Relaxed surfaces of HgBi4Nb8Ta18 (P4/mmm)

Miller indices refer to the conventional cell with roughly a = 4.8 Å, c = 28.2 Å. A slab's termination, or an adsorbate's site, needn't be the most stable one. Unless it was free, the lattice is the bulk crystal's, which may come from another functional.

A (001) slab (8 Bi, 2 Hg, 16 Nb and 36 Ta atoms), relaxed in r2SCAN:
62
Lattice="6.7511 0 0 0 6.7511 0 0 0 43.1737" pbc="T T F"
Hg 0 0 7.461
Bi 1.687 1.687 10.217
Bi 5.064 1.687 10.217
Bi 1.687 5.064 10.217
Bi 5.064 5.064 10.217
Nb 0 0 12.057
Nb 3.376 0 12.053
Nb 0 3.376 12.053
Nb 3.376 3.376 12.065
Nb 1.689 1.689 13.527
Nb 5.063 1.689 13.527
Nb 1.689 5.063 13.527
Nb 5.063 5.063 13.527
Ta 0 0 15.125
Ta 3.376 0 15.127
Ta 0 3.376 15.127
Ta 3.376 3.376 15.127
Ta 1.687 1.687 16.767
Ta 5.064 1.687 16.767
Ta 1.687 5.064 16.767
Ta 5.064 5.064 16.767
Ta 0 0 18.358
Ta 3.376 0 18.359
Ta 0 3.376 18.359
Ta 3.376 3.376 18.359
Ta 1.688 1.688 19.974
Ta 5.064 1.688 19.974
Ta 1.688 5.064 19.974
Ta 5.064 5.064 19.974
Ta 0 0 21.587
Ta 3.376 0 21.587
Ta 0 3.376 21.587
Ta 3.376 3.376 21.587
Ta 1.688 1.688 23.199
Ta 5.063 1.688 23.199
Ta 1.688 5.063 23.199
Ta 5.063 5.063 23.199
Ta 0 0 24.815
Ta 3.376 0 24.815
Ta 0 3.376 24.815
Ta 3.376 3.376 24.816
Ta 1.688 1.688 26.407
Ta 5.063 1.688 26.407
Ta 1.688 5.063 26.407
Ta 5.063 5.063 26.407
Ta 0 0 28.046
Ta 3.376 0 28.047
Ta 0 3.376 28.047
Ta 3.376 3.376 28.049
Nb 1.687 1.687 29.647
Nb 5.064 1.687 29.647
Nb 1.687 5.064 29.647
Nb 5.064 5.064 29.647
Nb 0 0 31.108
Nb 3.376 0 31.121
Nb 0 3.376 31.121
Nb 3.376 3.376 31.116
Bi 1.689 1.689 32.957
Bi 5.062 1.689 32.957
Bi 1.689 5.062 32.957
Bi 5.062 5.062 32.957
Hg 3.376 3.376 35.712

A (001) slab (4 Bi, 1 Hg, 8 Nb and 18 Ta atoms), relaxed in r2SCAN with the first 22 atoms held:
31
Lattice="4.7738 0 0 0 4.7738 0 0 0 40.426" pbc="T T F"
Ta 0 0 12.37
Ta 2.387 2.387 12.373
Ta 2.387 0 14.013
Ta 0 2.387 14.013
Ta 0 0 15.604
Ta 2.387 2.387 15.605
Ta 2.387 0 17.224
Ta 0 2.387 17.224
Ta 0 0 18.839
Ta 2.387 2.387 18.839
Ta 2.387 0 20.454
Ta 0 2.387 20.454
Ta 0 0 22.075
Ta 2.387 2.387 22.073
Ta 2.387 0 23.665
Ta 0 2.387 23.665
Ta 0 0 25.308
Ta 2.387 2.387 25.305
Nb 2.387 0 26.904
Nb 0 2.387 26.904
Nb 0 0 28.366
Nb 2.387 2.387 28.389
Bi 2.387 0 7.463
Bi 0 2.387 7.463
Nb 0 0 9.3
Nb 2.387 2.387 9.3
Nb 2.387 0 10.773
Nb 0 2.387 10.773
Bi 2.387 0 30.218
Bi 0 2.387 30.218
Hg 0 0 33.045

A (100) slab (12 Bi, 3 Hg, 24 Nb and 54 Ta atoms), relaxed in r2SCAN with the first 31 atoms held:
93
Lattice="4.7738 0 0 0 28.2737 0 0 0 26.8344" pbc="T T F"
Bi 0 2.748 12.224
Nb 2.387 4.587 12.224
Nb 0 6.072 12.224
Ta 2.387 7.671 12.224
Ta 0 9.311 12.224
Ta 2.387 10.903 12.224
Ta 0 12.522 12.224
Ta 2.387 14.137 12.224
Ta 0 15.752 12.224
Ta 2.387 17.371 12.224
Ta 0 18.963 12.224
Ta 2.387 20.603 12.224
Nb 0 22.202 12.224
Nb 2.387 23.686 12.224
Bi 0 25.526 12.224
Hg 0 0 14.611
Bi 2.387 2.748 14.611
Nb 0 4.61 14.611
Nb 2.387 6.072 14.611
Ta 0 7.668 14.611
Ta 2.387 9.311 14.611
Ta 0 10.901 14.611
Ta 2.387 12.522 14.611
Ta 0 14.137 14.611
Ta 2.387 15.752 14.611
Ta 0 17.372 14.611
Ta 2.387 18.963 14.611
Ta 0 20.606 14.611
Nb 2.387 22.202 14.611
Nb 0 23.664 14.611
Bi 2.387 25.526 14.611
Bi 0 3.702 6.392
Bi 0 24.572 6.392
Nb 2.387 4.901 7.396
Nb 2.387 23.373 7.396
Nb 0 6.43 7.451
Nb 0 21.844 7.451
Ta 2.387 7.88 7.621
Ta 0 9.484 7.613
Ta 2.387 10.966 7.608
Ta 0 12.564 7.624
Ta 2.387 14.137 7.617
Ta 0 15.71 7.624
Ta 2.387 17.308 7.608
Ta 0 18.789 7.613
Ta 2.387 20.394 7.621
Hg 0 0 9.648
Bi 2.387 2.929 9.575
Bi 2.387 25.345 9.575
Nb 0 4.639 9.652
Nb 0 23.635 9.652
Nb 2.387 6.145 9.823
Nb 2.387 22.129 9.823
Ta 0 7.75 9.9
Ta 2.387 9.372 9.924
Ta 0 10.945 9.922
Ta 2.387 12.546 9.896
Ta 0 14.137 9.897
Ta 2.387 15.728 9.896
Ta 0 17.329 9.922
Ta 2.387 18.902 9.924
Ta 0 20.524 9.9
Ta 2.387 7.741 16.934
Ta 0 9.365 16.913
Ta 2.387 10.943 16.914
Ta 0 12.544 16.939
Ta 2.387 14.137 16.939
Ta 0 15.729 16.939
Ta 2.387 17.331 16.914
Ta 0 18.909 16.913
Ta 2.387 20.532 16.934
Nb 0 6.13 17.01
Nb 0 22.144 17.01
Bi 0 2.905 17.248
Nb 2.387 4.603 17.173
Nb 2.387 23.671 17.173
Bi 0 25.368 17.248
Ta 0 7.858 19.206
Ta 2.387 9.468 19.213
Ta 0 10.959 19.221
Ta 2.387 12.56 19.207
Ta 0 14.137 19.213
Ta 2.387 15.714 19.207
Ta 0 17.315 19.221
Ta 2.387 18.805 19.213
Ta 0 20.416 19.206
Nb 0 4.881 19.432
Nb 2.387 6.405 19.377
Nb 2.387 21.868 19.377
Nb 0 23.393 19.432
Hg 0 0 19.526
Bi 2.387 3.662 20.42
Bi 2.387 24.612 20.42

A (210) slab (20 Bi, 5 Hg, 40 Nb and 90 Ta atoms), relaxed in r2SCAN with the first 62 atoms held:
155
Lattice="10.6745 0 0 0 28.2737 0 0 0 24.507" pbc="T T F"
Hg 6.405 0 10.652
Bi 1.067 2.748 10.652
Nb 6.405 4.61 10.652
Nb 1.067 6.072 10.652
Ta 6.405 7.668 10.652
Ta 1.067 9.311 10.652
Ta 6.405 10.901 10.652
Ta 1.067 12.522 10.652
Ta 6.405 14.137 10.652
Ta 1.067 15.752 10.652
Ta 6.405 17.372 10.652
Ta 1.067 18.963 10.652
Ta 6.405 20.606 10.652
Nb 1.067 22.202 10.652
Nb 6.405 23.664 10.652
Bi 1.067 25.526 10.652
Bi 4.27 2.748 11.72
Nb 9.607 4.587 11.72
Nb 4.27 6.072 11.72
Ta 9.607 7.671 11.72
Ta 4.27 9.311 11.72
Ta 9.607 10.903 11.72
Ta 4.27 12.522 11.72
Ta 9.607 14.137 11.72
Ta 4.27 15.752 11.72
Ta 9.607 17.371 11.72
Ta 4.27 18.963 11.72
Ta 9.607 20.603 11.72
Nb 4.27 22.202 11.72
Nb 9.607 23.686 11.72
Bi 4.27 25.526 11.72
Hg 2.135 0 12.787
Bi 7.472 2.748 12.787
Nb 2.135 4.61 12.787
Nb 7.472 6.072 12.787
Ta 2.135 7.668 12.787
Ta 7.472 9.311 12.787
Ta 2.135 10.901 12.787
Ta 7.472 12.522 12.787
Ta 2.135 14.137 12.787
Ta 7.472 15.752 12.787
Ta 2.135 17.372 12.787
Ta 7.472 18.963 12.787
Ta 2.135 20.606 12.787
Nb 7.472 22.202 12.787
Nb 2.135 23.664 12.787
Bi 7.472 25.526 12.787
Bi 0 2.748 13.855
Nb 5.337 4.587 13.855
Nb 0 6.072 13.855
Ta 5.337 7.671 13.855
Ta 0 9.311 13.855
Ta 5.337 10.903 13.855
Ta 0 12.522 13.855
Ta 5.337 14.137 13.855
Ta 0 15.752 13.855
Ta 5.337 17.371 13.855
Ta 0 18.963 13.855
Ta 5.337 20.603 13.855
Nb 0 22.202 13.855
Nb 5.337 23.686 13.855
Bi 0 25.526 13.855
Bi 1.907 3.65 6.531
Bi 1.907 24.624 6.531
Bi 5.107 3.584 7.482
Nb 7.672 5.195 7.451
Nb 7.672 23.079 7.451
Bi 5.107 24.69 7.482
Nb 2.416 6.274 7.606
Nb 2.416 22 7.606
Ta 7.586 7.92 7.695
Ta 7.555 10.968 7.743
Ta 2.234 12.533 7.746
Ta 7.575 14.137 7.745
Ta 2.234 15.741 7.746
Ta 7.555 17.305 7.743
Ta 7.586 20.354 7.695
Ta 2.238 9.34 7.756
Ta 2.238 18.934 7.756
Nb 0.151 4.725 8.48
Nb 5.433 6.291 8.544
Ta 5.332 9.393 8.543
Ta 5.332 18.881 8.543
Nb 5.433 21.983 8.544
Nb 0.151 23.548 8.48
Ta 0.058 7.737 8.552
Ta 0.089 10.926 8.556
Ta 5.408 12.538 8.564
Ta 0.079 14.137 8.552
Ta 5.408 15.735 8.564
Ta 0.089 17.347 8.556
Ta 0.058 20.537 8.552
Bi 8.489 3.045 9.222
Bi 8.489 25.228 9.222
Hg 3.386 0 9.258
Nb 3.198 4.512 9.435
Nb 3.198 23.761 9.435
Nb 8.559 6.187 9.625
Ta 8.531 12.528 9.645
Ta 3.185 14.137 9.645
Ta 8.531 15.745 9.645
Nb 8.559 22.086 9.625
Ta 3.195 7.714 9.713
Ta 8.561 9.36 9.659
Ta 3.187 10.932 9.662
Ta 3.187 17.342 9.662
Ta 8.561 18.914 9.659
Ta 3.195 20.56 9.713
Hg 5.324 0 14.157
Ta 8.544 7.713 14.792
Ta 3.182 9.358 14.848
Ta 8.554 10.931 14.845
Ta 8.554 17.342 14.845
Ta 3.182 18.915 14.848
Ta 8.544 20.561 14.792
Nb 3.184 6.184 14.885
Ta 3.211 12.528 14.862
Ta 8.557 14.137 14.863
Ta 3.211 15.746 14.862
Nb 3.184 22.09 14.885
Nb 8.542 4.519 15.079
Nb 8.542 23.755 15.079
Hg 8.403 0 15.33
Bi 3.236 3.032 15.276
Bi 3.236 25.241 15.276
Ta 0.98 10.926 15.95
Ta 6.334 12.538 15.943
Ta 6.334 15.736 15.943
Ta 0.98 17.348 15.95
Nb 0.914 4.722 16.022
Nb 6.305 6.28 15.959
Ta 1.008 7.738 15.955
Ta 6.408 9.39 15.962
Ta 0.989 14.137 15.954
Ta 6.408 18.884 15.962
Ta 1.008 20.536 15.955
Nb 6.305 21.994 15.959
Nb 0.914 23.552 16.022
Ta 9.504 9.34 16.75
Ta 9.504 18.934 16.75
Ta 4.157 7.91 16.808
Ta 4.188 10.966 16.763
Ta 9.508 12.532 16.761
Ta 4.166 14.137 16.761
Ta 9.508 15.741 16.761
Ta 4.188 17.307 16.763
Ta 4.157 20.364 16.808
Nb 9.326 6.279 16.904
Nb 9.326 21.994 16.904
Bi 6.623 3.563 17.009
Bi 6.623 24.711 17.009
Nb 4.071 5.176 17.051
Nb 4.071 23.098 17.051
Bi 9.832 3.655 17.976
Bi 9.832 24.618 17.976

A (101) slab (12 Bi, 3 Hg, 24 Nb and 54 Ta atoms), relaxed in r2SCAN with the first 45 atoms held:
93
Lattice="4.7738 0 0 0 28.6739 0 0 0 30.4601" pbc="T T F"
Ta 2.387 14.737 11.969
Bi 0 1.517 12.157
Ta 0 16.335 12.238
Nb 2.387 3.331 12.463
Ta 2.387 17.903 12.503
Nb 0 4.795 12.711
Ta 0 19.524 12.777
Ta 2.387 6.372 12.977
Nb 2.387 21.098 13.042
Ta 0 7.989 13.25
Nb 0 22.539 13.286
Ta 2.387 9.559 13.515
Bi 2.387 24.375 13.596
Ta 0 11.155 13.784
Ta 2.387 12.747 14.053
Hg 0 27.084 14.053
Ta 0 14.34 14.322
Bi 2.387 1.12 14.511
Ta 2.387 15.936 14.592
Nb 0 2.956 14.821
Ta 0 17.506 14.857
Nb 2.387 4.397 15.064
Ta 2.387 19.123 15.13
Ta 0 5.971 15.33
Nb 0 20.7 15.396
Ta 2.387 7.591 15.603
Nb 2.387 22.164 15.643
Ta 0 9.16 15.868
Bi 0 23.978 15.949
Ta 2.387 10.758 16.138
Ta 0 12.35 16.407
Ta 2.387 13.942 16.676
Bi 0 0.722 16.864
Ta 0 15.54 16.945
Nb 2.387 2.537 17.171
Ta 2.387 17.109 17.21
Nb 0 4 17.418
Ta 0 18.729 17.484
Ta 2.387 5.577 17.684
Nb 2.387 20.303 17.75
Ta 0 7.194 17.957
Nb 0 21.744 17.993
Ta 2.387 8.764 18.222
Bi 2.387 23.58 18.303
Ta 0 10.361 18.492
Bi 0 3.437 6.56
Nb 2.387 4.446 7.753
Nb 0 5.942 8.069
Ta 2.387 7.346 8.474
Ta 0 8.927 8.735
Ta 2.387 10.394 8.978
Ta 0 11.97 9.257
Ta 2.387 13.525 9.498
Bi 2.387 2.137 9.571
Hg 0 27.762 9.556
Ta 0 15.099 9.768
Nb 0 3.806 9.934
Ta 2.387 16.699 10.015
Ta 0 18.212 10.27
Bi 0 24.243 10.346
Nb 2.387 5.266 10.357
Ta 2.387 19.838 10.578
Ta 0 6.837 10.701
Nb 0 21.312 10.68
Ta 2.387 8.435 10.991
Nb 2.387 22.856 11.025
Ta 0 9.988 11.252
Ta 2.387 11.575 11.489
Ta 0 13.151 11.744
Ta 2.387 11.946 18.716
Hg 0 26.375 18.937
Ta 0 13.522 18.971
Ta 2.387 15.109 19.209
Nb 0 2.247 19.441
Ta 0 16.664 19.472
Nb 2.387 3.779 19.776
Ta 2.387 18.263 19.758
Ta 0 5.258 19.881
Bi 2.387 0.852 20.127
Nb 0 19.837 20.106
Ta 2.387 6.883 20.187
Ta 0 8.398 20.444
Nb 2.387 21.313 20.522
Ta 2.387 10 20.694
Bi 0 22.962 20.875
Ta 0 11.572 20.961
Ta 2.387 13.129 21.204
Ta 0 14.704 21.48
Ta 2.387 16.178 21.72
Ta 0 17.762 21.985
Nb 2.387 19.161 22.388
Nb 0 20.659 22.709
Bi 2.387 21.654 23.909

A (101) slab (20 Bi, 5 Hg, 40 Nb and 90 Ta atoms), relaxed in r2SCAN with the first 45 atoms held:
155
Lattice="4.7738 0 0 0 28.6739 0 0 0 39.8744" pbc="T T F"
Ta 2.387 13.942 16.676
Bi 0 0.722 16.864
Ta 0 15.54 16.945
Nb 2.387 2.537 17.171
Ta 2.387 17.109 17.21
Nb 0 4 17.418
Ta 0 18.729 17.484
Ta 2.387 5.577 17.684
Nb 2.387 20.303 17.75
Ta 0 7.194 17.957
Nb 0 21.744 17.993
Ta 2.387 8.764 18.222
Bi 2.387 23.58 18.303
Ta 0 10.361 18.492
Ta 2.387 11.953 18.76
Hg 0 26.29 18.76
Ta 0 13.545 19.029
Bi 2.387 0.325 19.218
Ta 2.387 15.141 19.299
Nb 0 2.161 19.528
Ta 0 16.711 19.564
Nb 2.387 3.602 19.771
Ta 2.387 18.328 19.837
Ta 0 5.176 20.037
Nb 0 19.905 20.103
Ta 2.387 6.797 20.311
Nb 2.387 21.369 20.35
Ta 0 8.365 20.575
Bi 0 23.183 20.657
Ta 2.387 9.963 20.845
Ta 0 11.555 21.114
Ta 2.387 13.147 21.383
Bi 0 28.602 21.571
Ta 0 14.745 21.653
Nb 2.387 1.742 21.878
Ta 2.387 16.314 21.917
Nb 0 3.205 22.125
Ta 0 17.934 22.191
Ta 2.387 4.782 22.391
Nb 2.387 19.508 22.457
Ta 0 6.399 22.664
Nb 0 20.95 22.7
Ta 2.387 7.969 22.929
Bi 2.387 22.785 23.01
Ta 0 9.566 23.199
Bi 0 3.743 6.298
Nb 2.387 4.667 7.572
Nb 0 6.106 8.005
Ta 2.387 7.47 8.487
Ta 0 9.009 8.808
Ta 2.387 10.427 9.07
Bi 2.387 2.256 9.231
Ta 0 11.967 9.355
Ta 2.387 13.476 9.606
Nb 0 3.881 9.714
Bi 0 23.835 9.73
Ta 0 15.006 9.858
Ta 2.387 16.567 10.096
Nb 2.387 5.31 10.263
Ta 0 18.001 10.32
Ta 2.387 19.584 10.549
Nb 0 21.028 10.575
Ta 0 6.856 10.713
Nb 2.387 22.533 10.679
Ta 2.387 8.431 11.082
Hg 0 26.691 11.302
Ta 0 9.967 11.38
Ta 2.387 11.532 11.633
Bi 0 1.623 11.837
Ta 0 13.093 11.886
Ta 2.387 14.654 12.134
Nb 2.387 3.26 12.197
Ta 0 16.224 12.405
Nb 0 4.725 12.598
Ta 2.387 17.783 12.639
Ta 0 19.402 12.834
Ta 2.387 6.294 12.975
Nb 2.387 20.997 12.966
Nb 0 22.523 12.951
Bi 2.387 24.227 13.071
Ta 0 7.904 13.345
Ta 2.387 9.491 13.657
Ta 0 11.097 13.927
Ta 2.387 12.696 14.176
Bi 2.387 1.143 14.385
Ta 0 14.299 14.435
Hg 0 27.011 14.388
Nb 0 2.875 14.696
Ta 2.387 15.912 14.685
Ta 0 17.514 14.933
Nb 2.387 4.32 14.993
Ta 2.387 19.154 15.154
Ta 0 5.888 15.316
Nb 0 20.746 15.355
Nb 2.387 22.261 15.508
Ta 2.387 7.509 15.632
Bi 0 23.909 15.75
Ta 0 9.102 15.919
Ta 2.387 10.72 16.194
Ta 0 12.332 16.464
Ta 2.387 11.176 23.412
Ta 0 12.787 23.681
Hg 0 25.511 23.666
Ta 2.387 14.403 23.955
Bi 2.387 28.267 24.126
Ta 0 15.996 24.242
Nb 0 1.279 24.359
Nb 2.387 2.76 24.516
Ta 2.387 17.614 24.559
Ta 0 4.348 24.719
Ta 2.387 5.995 24.942
Nb 0 19.186 24.881
Ta 0 7.595 25.188
Nb 2.387 20.652 25.174
Ta 2.387 9.207 25.441
Bi 0 22.361 25.49
Ta 0 10.809 25.699
Ta 2.387 12.407 25.949
Ta 0 14.013 26.218
Ta 2.387 15.6 26.528
Bi 0 27.932 26.771
Nb 2.387 0.959 26.903
Nb 0 2.499 26.908
Ta 0 17.214 26.898
Ta 2.387 4.106 27.034
Ta 0 5.72 27.236
Nb 2.387 18.782 27.272
Ta 2.387 7.279 27.471
Ta 0 8.849 27.741
Nb 0 20.227 27.671
Ta 2.387 10.412 27.992
Bi 2.387 21.888 28.032
Ta 0 11.972 28.244
Ta 2.387 13.537 28.495
Hg 0 24.779 28.591
Ta 0 15.072 28.793
Nb 0 0.947 29.172
Ta 2.387 16.649 29.159
Nb 2.387 2.454 29.299
Ta 0 3.911 29.314
Ta 2.387 5.485 29.543
Nb 0 18.195 29.609
Ta 0 6.933 29.776
Ta 2.387 8.496 30.013
Bi 2.387 28.281 30.002
Nb 2.387 19.63 30.151
Ta 0 10.024 30.268
Ta 2.387 11.539 30.521
Bi 0 21.257 30.623
Ta 0 13.078 30.805
Ta 2.387 14.501 31.064
Ta 0 16.04 31.386
Nb 2.387 17.402 31.867
Nb 0 18.848 32.294
Bi 2.387 19.774 33.563

A (201) slab (20 Bi, 5 Hg, 40 Nb and 90 Ta atoms), relaxed in r2SCAN with the first 56 atoms held:
155
Lattice="4.7738 0 0 0 56.7485 0 0 0 26.561" pbc="T T F"
Ta 0 18.695 11.192
Ta 2.387 47.069 11.192
Ta 2.387 20.329 11.33
Ta 0 48.707 11.331
Nb 0 21.923 11.465
Nb 2.387 50.297 11.465
Nb 2.387 23.401 11.59
Nb 0 51.754 11.588
Bi 0 25.235 11.745
Bi 2.387 53.609 11.745
Hg 0 56.347 11.976
Bi 2.387 2.336 12.207
Bi 0 30.711 12.207
Nb 0 4.192 12.363
Nb 2.387 32.544 12.362
Nb 2.387 5.648 12.486
Nb 0 34.023 12.486
Ta 0 7.239 12.621
Ta 2.387 35.617 12.621
Ta 2.387 8.876 12.759
Ta 0 37.251 12.759
Ta 0 10.461 12.893
Ta 2.387 38.837 12.893
Ta 2.387 12.076 13.029
Ta 0 40.45 13.029
Ta 0 13.685 13.165
Ta 2.387 42.059 13.165
Ta 2.387 15.294 13.301
Ta 0 43.668 13.301
Ta 0 16.909 13.437
Ta 2.387 45.282 13.437
Ta 2.387 18.494 13.571
Ta 0 46.868 13.571
Ta 0 20.131 13.709
Ta 2.387 48.502 13.709
Nb 2.387 21.722 13.843
Nb 0 50.096 13.843
Nb 0 23.179 13.966
Nb 2.387 51.575 13.968
Bi 2.387 25.034 14.123
Bi 0 53.408 14.123
Hg 0 27.772 14.354
Bi 0 2.136 14.585
Bi 2.387 30.51 14.585
Nb 2.387 3.969 14.74
Nb 0 32.365 14.742
Nb 0 5.448 14.865
Nb 2.387 33.822 14.865
Ta 2.387 7.042 14.999
Ta 0 35.412 14.999
Ta 0 8.676 15.137
Ta 2.387 37.05 15.137
Ta 2.387 10.262 15.271
Ta 0 38.635 15.271
Ta 0 11.875 15.408
Ta 2.387 40.25 15.408
Bi 2.387 3.786 6.455
Bi 0 32.151 6.467
Nb 0 4.865 7.576
Nb 2.387 33.246 7.576
Nb 2.387 6.388 7.779
Nb 0 34.767 7.773
Ta 0 7.815 8.056
Ta 2.387 36.2 8.054
Ta 2.387 9.414 8.202
Ta 0 37.793 8.198
Ta 0 10.911 8.314
Ta 2.387 39.286 8.312
Ta 2.387 12.502 8.46
Bi 2.387 24.832 8.503
Ta 0 40.878 8.46
Bi 0 53.205 8.52
Ta 0 14.09 8.597
Ta 2.387 42.465 8.598
Ta 2.387 15.684 8.728
Ta 0 44.059 8.728
Ta 0 17.287 8.835
Ta 2.387 45.661 8.833
Ta 2.387 18.82 8.971
Ta 0 47.191 8.969
Ta 0 20.463 9.112
Nb 2.387 21.946 9.095
Ta 2.387 48.834 9.112
Nb 0 50.317 9.092
Nb 0 23.503 9.304
Nb 2.387 51.884 9.309
Hg 0 28.091 9.499
Bi 0 2.721 9.601
Bi 2.387 31.1 9.59
Nb 2.387 4.401 9.8
Nb 0 32.798 9.792
Nb 0 5.907 10.104
Nb 2.387 34.288 10.106
Ta 2.387 7.503 10.33
Ta 0 35.879 10.328
Ta 0 9.129 10.467
Ta 2.387 37.505 10.469
Ta 2.387 10.708 10.6
Ta 0 39.082 10.601
Ta 0 12.3 10.713
Ta 2.387 40.674 10.713
Ta 2.387 13.902 10.837
Ta 0 42.276 10.836
Ta 0 15.506 10.967
Ta 2.387 43.881 10.966
Ta 2.387 17.105 11.11
Ta 0 45.48 11.111
Ta 2.387 13.472 15.509
Ta 0 41.845 15.51
Ta 0 15.073 15.628
Ta 2.387 43.445 15.627
Ta 2.387 16.666 15.735
Ta 0 45.037 15.733
Ta 0 18.244 15.866
Ta 2.387 46.613 15.863
Ta 2.387 19.87 16.002
Ta 0 48.239 16
Nb 0 21.466 16.223
Nb 2.387 49.83 16.224
Nb 2.387 22.974 16.53
Nb 0 51.319 16.536
Bi 0 24.664 16.72
Bi 2.387 53.019 16.738
Hg 0 56.026 16.83
Nb 0 3.866 17.026
Nb 2.387 32.231 17.021
Nb 2.387 5.419 17.234
Ta 0 6.904 17.22
Nb 0 33.796 17.238
Ta 2.387 35.279 17.221
Ta 2.387 8.538 17.38
Ta 0 36.913 17.382
Ta 0 10.073 17.506
Ta 2.387 38.447 17.507
Ta 2.387 11.699 17.626
Ta 0 40.07 17.625
Bi 2.387 2.532 17.823
Ta 0 13.296 17.758
Bi 0 30.9 17.807
Ta 2.387 41.669 17.758
Ta 2.387 14.877 17.882
Ta 0 43.248 17.883
Ta 0 16.474 18.024
Ta 2.387 44.84 18.027
Ta 2.387 17.968 18.133
Ta 0 46.33 18.136
Ta 0 19.566 18.273
Ta 2.387 47.921 18.278
Nb 2.387 21.001 18.555
Nb 0 49.352 18.558
Nb 0 22.516 18.745
Nb 2.387 50.872 18.753
Hg 0 27.371 19.001
Bi 2.387 23.643 19.831
Bi 0 51.97 19.861

A (201) slab (20 Bi, 5 Hg, 40 Nb and 90 Ta atoms), relaxed in r2SCAN with the first 67 atoms held:
155
Lattice="4.7738 0 0 0 56.7485 0 0 0 28.7083" pbc="T T F"
Bi 2.387 25.034 11.745
Bi 0 53.408 11.745
Hg 0 27.772 11.976
Bi 0 2.136 12.207
Bi 2.387 30.51 12.207
Nb 2.387 3.969 12.362
Nb 0 32.365 12.363
Nb 0 5.448 12.486
Nb 2.387 33.822 12.486
Ta 2.387 7.042 12.621
Ta 0 35.412 12.621
Ta 0 8.676 12.759
Ta 2.387 37.05 12.759
Ta 2.387 10.262 12.893
Ta 0 38.635 12.893
Ta 0 11.875 13.029
Ta 2.387 40.25 13.029
Ta 2.387 13.484 13.165
Ta 0 41.859 13.165
Ta 0 15.093 13.301
Ta 2.387 43.468 13.301
Ta 2.387 16.707 13.437
Ta 0 45.083 13.437
Ta 0 18.293 13.571
Ta 2.387 46.667 13.571
Ta 2.387 19.927 13.709
Ta 0 48.305 13.709
Nb 0 21.521 13.843
Nb 2.387 49.895 13.843
Nb 2.387 23 13.968
Nb 0 51.352 13.966
Bi 0 24.833 14.123
Bi 2.387 53.207 14.123
Hg 0 55.945 14.354
Bi 2.387 1.935 14.585
Bi 0 30.309 14.585
Nb 0 3.79 14.742
Nb 2.387 32.142 14.74
Nb 2.387 5.247 14.865
Nb 0 33.621 14.865
Ta 0 6.837 14.999
Ta 2.387 35.215 14.999
Ta 2.387 8.475 15.137
Ta 0 36.849 15.137
Ta 0 10.06 15.271
Ta 2.387 38.435 15.271
Ta 2.387 11.675 15.408
Ta 0 40.049 15.408
Ta 0 13.284 15.543
Ta 2.387 41.658 15.543
Ta 2.387 14.893 15.679
Ta 0 43.267 15.679
Ta 0 16.507 15.816
Ta 2.387 44.88 15.815
Ta 2.387 18.092 15.949
Ta 0 46.467 15.949
Ta 0 19.73 16.088
Ta 2.387 48.101 16.087
Nb 2.387 21.32 16.222
Nb 0 49.695 16.222
Nb 0 22.777 16.345
Nb 2.387 51.173 16.347
Bi 2.387 24.632 16.501
Bi 0 53.007 16.501
Hg 0 27.37 16.733
Bi 0 1.734 16.964
Bi 2.387 30.108 16.964
Bi 0 3.591 6.463
Nb 2.387 4.689 7.575
Nb 0 6.208 7.765
Ta 2.387 7.64 8.053
Ta 0 9.239 8.182
Ta 2.387 10.721 8.304
Bi 0 24.538 8.398
Ta 0 12.315 8.453
Ta 2.387 13.888 8.581
Ta 0 15.475 8.727
Ta 2.387 17.066 8.849
Ta 0 18.577 8.99
Nb 0 21.683 9.109
Bi 0 31.437 9.1
Ta 2.387 20.211 9.16
Nb 2.387 23.267 9.286
Bi 2.387 2.541 9.576
Hg 0 56.362 9.562
Nb 0 4.233 9.801
Nb 2.387 5.723 10.1
Nb 2.387 32.623 10.094
Nb 0 34.194 10.14
Ta 0 7.316 10.313
Ta 2.387 35.649 10.421
Ta 2.387 8.932 10.471
Ta 0 37.311 10.513
Ta 0 10.502 10.602
Ta 2.387 38.83 10.647
Ta 2.387 12.1 10.711
Ta 0 13.688 10.842
Ta 0 40.442 10.806
Ta 2.387 42.049 10.945
Ta 2.387 15.28 10.976
Ta 0 16.879 11.136
Ta 0 43.643 11.08
Ta 2.387 45.294 11.201
Ta 2.387 18.455 11.266
Ta 0 46.814 11.318
Ta 0 20.09 11.387
Nb 0 23.226 11.432
Nb 2.387 21.702 11.488
Ta 2.387 48.499 11.506
Nb 0 50.071 11.541
Nb 2.387 51.523 11.615
Nb 0 32.02 17.118
Nb 0 5.058 17.222
Nb 2.387 33.449 17.155
Ta 0 35.02 17.21
Nb 2.387 3.511 17.268
Ta 2.387 6.675 17.321
Ta 0 8.309 17.443
Ta 2.387 36.705 17.39
Ta 0 38.223 17.506
Ta 2.387 9.889 17.573
Ta 2.387 39.876 17.632
Ta 0 11.487 17.732
Ta 0 41.468 17.764
Ta 2.387 13.079 17.867
Ta 2.387 43.073 17.902
Ta 0 14.667 17.997
Ta 2.387 16.266 18.107
Ta 0 44.69 18.059
Ta 0 17.839 18.239
Ta 2.387 46.209 18.192
Ta 0 47.872 18.287
Ta 2.387 19.456 18.394
Nb 0 21.055 18.609
Nb 2.387 49.327 18.563
Nb 0 50.89 18.617
Nb 2.387 22.564 18.898
Bi 0 24.235 19.119
Hg 0 55.554 19.191
Nb 0 3.5 19.429
Ta 0 6.545 19.546
Nb 2.387 5.073 19.595
Bi 2.387 52.077 19.624
Ta 2.387 8.182 19.711
Ta 0 9.7 19.855
Ta 2.387 11.292 19.981
Ta 0 12.879 20.124
Bi 2.387 2.217 20.313
Ta 2.387 14.457 20.254
Ta 0 16.047 20.4
Ta 2.387 17.539 20.518
Ta 0 19.144 20.651
Nb 2.387 20.571 20.937
Nb 0 22.092 21.132
Bi 2.387 23.174 22.254
